Relaxed structures from a DFT study of these cases:
- trimethylaluminium adsorbed on a full inhibitor layer of acetic acid (bound by AcOH → C2H3O2* + ½ H2; 7.4 per nm²) on bare W(110)
- the reaction [C2H3O2]* + AlMe3 → Me* + [C2H3O2]AlMe2* (AlMe3 = trimethylaluminium) at a full inhibitor layer of acetic acid (bound by AcOH → C2H3O2* + ½ H2; 7.4 per nm²) on bare W(110)
- the reaction AlMe3 → C3H8Al* + H* (by C-H scission; AlMe3 = trimethylaluminium) at a full inhibitor layer of acetic acid (bound by AcOH → C2H3O2* + ½ H2; 7.4 per nm²) on bare W(110)
- the reaction AlMe3 → AlMe2* + Me* (AlMe3 = trimethylaluminium) at a full inhibitor layer of acetic acid (bound by AcOH → C2H3O2* + ½ H2; 7.4 per nm²) on bare W(110)
- trimethylaluminium adsorbed on a full inhibitor layer of acetic acid (bound by AcOH → C2H3O2* + ½ H2; 7.4 per nm²), less one molecule per cell, on bare W(110)
- the reaction AlMe3 → C3H8Al* + H* (by C-H scission; AlMe3 = trimethylaluminium) at a full inhibitor layer of acetic acid (bound by AcOH → C2H3O2* + ½ H2; 7.4 per nm²), less one molecule per cell, on bare W(110)
- the reaction AlMe3 → AlMe2* + Me* (AlMe3 = trimethylaluminium) at a full inhibitor layer of acetic acid (bound by AcOH → C2H3O2* + ½ H2; 7.4 per nm²), less one molecule per cell, on bare W(110)
- the reaction [C2H3O2]* + AlMe3 → Me* + [C2H3O2]AlMe2* (AlMe3 = trimethylaluminium) at a full inhibitor layer of acetic acid (bound by AcOH → C2H3O2* + ½ H2; 7.4 per nm²), less one molecule per cell, on bare W(110)

They can include metastable forms and reference structures, such as a clean host or a free molecule. Learned potentials proposed many of the starting structures, and made any amorphous part.

A slab (AlC23H39O20W84), relaxed in r2SCAN+rVV10 with the first 42 atoms held:
167
Lattice="12.9382 0 0 -5.9863 11.47 0 0 0 27.5" pbc="T T F"
W 3.862 0.273 6
W 11.586 0.819 6
W 6.373 1.365 6
W 1.159 1.912 6
W 8.883 2.458 6
W 3.669 3.004 6
W -1.545 3.55 6
W 6.179 4.096 6
W 0.965 4.643 6
W 8.69 5.189 6
W 3.476 5.735 6
W -1.738 6.281 6
W 5.986 6.827 6
W 0.772 7.374 6
W 8.497 7.92 6
W 3.283 8.466 6
W -1.931 9.012 6
W 5.793 9.558 6
W 0.579 10.104 6
W -4.635 10.651 6
W 3.09 11.197 6
W 0 0 8.235
W 7.724 0.546 8.235
W 2.51 1.092 8.235
W 10.235 1.639 8.235
W 5.021 2.185 8.235
W -0.193 2.731 8.235
W 7.531 3.277 8.235
W 2.317 3.823 8.235
W 10.042 4.37 8.235
W 4.828 4.916 8.235
W -0.386 5.462 8.235
W 7.338 6.008 8.235
W 2.124 6.554 8.235
W -3.09 7.101 8.235
W 4.635 7.647 8.235
W -0.579 8.193 8.235
W 7.145 8.739 8.235
W 1.931 9.285 8.235
W -3.283 9.832 8.235
W 4.441 10.378 8.235
W -0.772 10.924 8.235
W 3.86 0.274 10.471
W 11.589 0.813 10.467
W 6.374 1.366 10.486
W 1.158 1.916 10.469
W 8.884 2.457 10.462
W 3.674 3.009 10.473
W -1.556 3.552 10.46
W 6.171 4.094 10.486
W 0.967 4.638 10.471
W 8.674 5.197 10.468
W 3.469 5.712 10.462
W -1.735 6.287 10.464
W 5.967 6.811 10.453
W 0.773 7.366 10.476
W 8.494 7.925 10.463
W 3.283 8.459 10.461
W -1.93 9.014 10.451
W 5.809 9.576 10.456
W 0.581 10.106 10.461
W -4.618 10.67 10.455
W 3.095 11.194 10.457
W 4.663 7.654 12.544
W -0.201 2.725 12.649
W 7.144 8.749 12.551
W 1.965 9.264 12.65
W 7.737 0.53 12.685
W 2.53 1.079 12.68
W 10.206 1.644 12.669
W 5.022 2.192 12.699
W 7.518 3.286 12.669
W 2.303 3.835 12.702
W 10.039 4.361 12.656
W -0.399 5.475 12.673
W 7.338 6.019 12.697
W 2.143 6.542 12.676
W -3.1 7.124 12.664
W -0.581 8.188 12.683
W -3.297 9.828 12.688
W 4.456 10.367 12.694
W -0.75 10.895 12.658
W 6.938 11.466 12.686
W 4.813 4.952 12.754
O 10.205 1.902 14.74
O -0.072 2.82 14.717
O 7.351 3.163 14.728
O 10.007 4.12 14.726
O -3.235 6.956 14.717
O -0.604 7.923 14.747
O 2.025 9.06 14.715
O -0.543 10.926 14.717
O 7.505 0.296 14.764
O 2.519 0.819 14.755
O 5.294 2.312 14.78
O 1.985 3.655 14.753
O 4.888 5.206 14.802
O -0.402 5.705 14.752
O 7.627 6.168 14.751
O 2.369 6.862 14.755
O -3.292 10.068 14.755
O 4.625 10.536 14.76
O 6.711 11.313 14.766
C 10.084 3.013 15.337
C 0.956 3.213 15.341
C 8.687 6.523 15.343
C 2.331 7.997 15.328
C 0.519 11.236 15.335
C 6.345 2.723 15.36
C -0.546 6.812 15.353
C 5.634 11.001 15.365
C -3.363 11.178 15.359
C 4.766 5.337 16.054
H 3.754 3.467 16.253
O 5.353 6.254 16.705
C 2.766 8.1 16.746
H 3.819 8.404 16.741
C 6.449 2.699 16.847
C 10.028 3.037 16.829
C 0.923 3.144 16.835
C 3.859 4.404 16.787
H 2.882 4.89 16.799
C 8.763 6.464 16.826
C -0.615 6.814 16.847
C 0.556 10.925 16.796
C 5.57 11.173 16.843
H 0.306 9.87 16.915
C -3.345 11.182 16.852
H 11.927 0.693 17.106
H 7.317 2.104 17.131
H 9.654 5.908 17.114
H 3.216 0.565 17.215
H 9.958 2.031 17.234
H 0.063 2.564 17.157
H 1.837 2.695 17.219
H 10.928 3.523 17.214
H 9.174 3.631 17.151
H 6.619 3.709 17.221
H -0.996 5.861 17.209
H 7.875 6.004 17.244
H 8.862 7.476 17.224
H -1.249 7.63 17.19
H -2.93 10.251 17.231
H 4.549 11.044 17.195
H 1.534 11.135 17.221
H -4.37 11.286 17.219
H 5.776 0.026 17.321
H 5.554 2.294 17.309
H 0.847 4.151 17.252
H 0.386 6.958 17.262
H 2.705 7.146 17.257
H 2.207 8.861 17.281
H 6.208 10.436 17.333
H 6.85 8.533 17.636
H 4.187 4.267 17.815
Al 5.512 6.527 18.594
C 6.536 8.23 18.641
H 7.499 4.747 19.016
H 5.956 9.052 19.072
H 2.978 5.925 19.207
H 7.448 8.142 19.243
C 6.505 4.994 19.401
H 5.944 4.055 19.469
C 3.744 6.649 19.507
H 3.283 7.64 19.465
H 6.666 5.311 20.441
H 3.935 6.451 20.569

A slab (C20H30O20W84), relaxed in r2SCAN+rVV10 with the first 42 atoms held:
154
Lattice="12.9382 0 0 -5.9863 11.47 0 0 0 25" pbc="T T F"
W 3.862 0.273 6
W 11.586 0.819 6
W 6.373 1.365 6
W 1.159 1.912 6
W 8.883 2.458 6
W 3.669 3.004 6
W -1.545 3.55 6
W 6.179 4.096 6
W 0.965 4.643 6
W 8.69 5.189 6
W 3.476 5.735 6
W -1.738 6.281 6
W 5.986 6.827 6
W 0.772 7.374 6
W 8.497 7.92 6
W 3.283 8.466 6
W -1.931 9.012 6
W 5.793 9.558 6
W 0.579 10.104 6
W -4.635 10.651 6
W 3.09 11.197 6
W 0 0 8.235
W 7.724 0.546 8.235
W 2.51 1.092 8.235
W 10.235 1.639 8.235
W 5.021 2.185 8.235
W -0.193 2.731 8.235
W 7.531 3.277 8.235
W 2.317 3.823 8.235
W 10.042 4.37 8.235
W 4.828 4.916 8.235
W -0.386 5.462 8.235
W 7.338 6.008 8.235
W 2.124 6.554 8.235
W -3.09 7.101 8.235
W 4.635 7.647 8.235
W -0.579 8.193 8.235
W 7.145 8.739 8.235
W 1.931 9.285 8.235
W -3.283 9.832 8.235
W 4.441 10.378 8.235
W -0.772 10.924 8.235
W 3.859 0.274 10.469
W 11.591 0.816 10.47
W 6.375 1.364 10.484
W 1.155 1.919 10.472
W 8.887 2.456 10.466
W 3.67 3.005 10.459
W -1.552 3.549 10.466
W 6.179 4.088 10.467
W 0.965 4.64 10.467
W 8.683 5.19 10.462
W 3.477 5.735 10.467
W -1.736 6.283 10.464
W 5.974 6.812 10.451
W 0.771 7.37 10.479
W 8.496 7.922 10.457
W 3.279 8.465 10.464
W -1.928 9.014 10.453
W 5.799 9.561 10.463
W 0.578 10.108 10.465
W -4.619 10.671 10.454
W 3.093 11.193 10.458
W 7.154 8.75 12.535
W 12.93 -0.001 12.681
W 7.736 0.534 12.685
W 2.528 1.079 12.678
W 10.219 1.647 12.676
W 5.013 2.199 12.687
W -0.18 2.725 12.678
W 7.511 3.294 12.672
W 2.317 3.837 12.685
W 10.036 4.361 12.67
W 4.811 4.936 12.679
W -0.414 5.467 12.667
W 7.345 6.012 12.657
W 2.115 6.55 12.671
W -3.11 7.114 12.656
W 4.676 7.653 12.663
W -0.592 8.19 12.681
W 1.957 9.267 12.666
W -3.292 9.831 12.685
W 4.449 10.368 12.683
W -0.756 10.9 12.663
O 7.3 3.224 14.745
O 2.108 3.705 14.749
O 4.884 5.226 14.749
O -0.473 5.682 14.741
O -3.298 7.015 14.735
O 1.97 9.029 14.739
O -0.552 10.966 14.729
O 7.501 0.336 14.772
O 2.518 0.822 14.757
O 10.24 1.9 14.751
O 5.234 2.383 14.769
O 0.045 2.853 14.762
O 9.992 4.118 14.753
O 7.529 6.308 14.76
O 2.139 6.805 14.764
O 4.791 7.458 14.766
O -0.665 7.904 14.765
O -3.292 10.067 14.764
O 4.625 10.504 14.753
O 6.724 11.259 14.778
C 10.1 3.007 15.349
C 8.568 6.739 15.342
C -0.657 6.779 15.344
C 2.095 7.929 15.348
C 0.5 11.311 15.343
C 6.251 2.857 15.353
C 1.089 3.264 15.351
C 4.88 6.338 15.353
C 5.656 10.903 15.362
C -3.357 11.183 15.358
C 6.253 2.989 16.844
C 10.084 2.999 16.845
C 1.11 3.234 16.847
C 5.007 6.308 16.843
C -0.884 6.706 16.823
C 8.504 6.998 16.817
C 2.207 7.985 16.84
C 0.502 11.105 16.826
C 5.63 10.916 16.859
C -3.321 11.185 16.853
H -1.705 6.013 17.009
H 7.609 7.58 17.039
H 0.143 10.096 17.027
H 6.598 3.987 17.109
H 5.999 5.938 17.097
H -3.553 7.543 17.141
H 3.026 8.657 17.102
H 12.102 0.347 17.234
H 2.998 0.683 17.223
H 9.745 2.032 17.213
H 0.733 2.274 17.202
H 11.102 3.172 17.205
H 2.121 3.401 17.213
H 9.445 3.797 17.22
H 0.452 4.019 17.229
H -1.123 7.687 17.229
H 6.183 10.05 17.237
H -2.667 10.39 17.208
H 4.603 10.863 17.215
H -4.33 10.993 17.231
H 1.497 11.246 17.242
H 5.784 0.324 17.295
H 6.964 2.28 17.271
H 5.26 2.814 17.252
H 4.279 5.613 17.263
H 0.003 6.309 17.318
H 2.38 6.998 17.258
H 4.878 7.3 17.269
H 1.295 8.405 17.263
H 8.432 6.055 17.366
